Relaxed point defects in LaP5 (P21/m)

Each is one defect in a periodic cell, named by the atoms that it adds and removes. Nearby atoms may have rearranged, and its site needn't be the most stable one. Unless it was free, the lattice is the bulk crystal's, which may come from another functional.

P in place of one La atom (La7P41, charge -1, atomic moments summing to 0.5 μB), loosely relaxed in r2SCAN:
48
Lattice="-3.1246 0 -9.713 11.1486 0 -0.022 5.5743 -9.7073 -0.011" pbc="T T T"
La 8.861 -7.296 -9.733
La 1.574 -2.417 -9.693
P 4.333 -2.485 -8.314
P -1.241 -2.436 -8.308
P 12.726 -9.484 -8.221
P 7.096 -9.393 -8.221
P 7.132 -5.185 -8.207
P 1.645 -5.197 -8.104
P 10.665 -8.923 -7.964
P 5.017 -8.929 -7.926
P 5.064 -5.713 -7.883
P 10.697 -5.685 -7.901
P 4.275 -0.918 -6.761
P 4.388 -3.969 -6.695
P 9.876 -3.973 -6.746
P -1.322 -0.916 -6.687
P 10.264 -7.323 -6.527
P 4.743 -7.267 -6.335
P 2.227 -0.476 -6.272
P 7.849 -4.485 -6.235
P 7.862 -0.266 -6.187
P 2.387 -4.646 -6.107
La 7.569 -7.328 -5.112
P 2.91 -6.577 -5.077
La 0.436 -2.459 -4.575
La 6.065 -2.345 -4.642
P 5.755 -5.201 -3.565
P 5.734 -9.349 -3.508
P 11.301 -9.255 -3.543
P 11.281 -5.273 -3.538
P 8.82 -2.452 -3.275
P 3.256 -2.412 -3.326
P 14.822 -8.842 -3.157
P 3.713 -5.723 -3.1
P 9.283 -8.829 -3.017
P 9.262 -5.763 -3.02
P 2.898 -4.028 -1.862
P 8.447 -4.077 -1.829
P 2.915 -0.826 -1.835
P 8.479 -0.792 -1.846
P 14.72 -7.278 -1.602
P 11.984 -4.557 -1.572
P 6.39 -0.318 -1.566
P 6.363 -4.569 -1.539
P 0.84 -0.351 -1.52
P 9.189 -7.295 -1.421
La 6.353 -7.32 -0.081
La 10.283 -2.457 -0.031
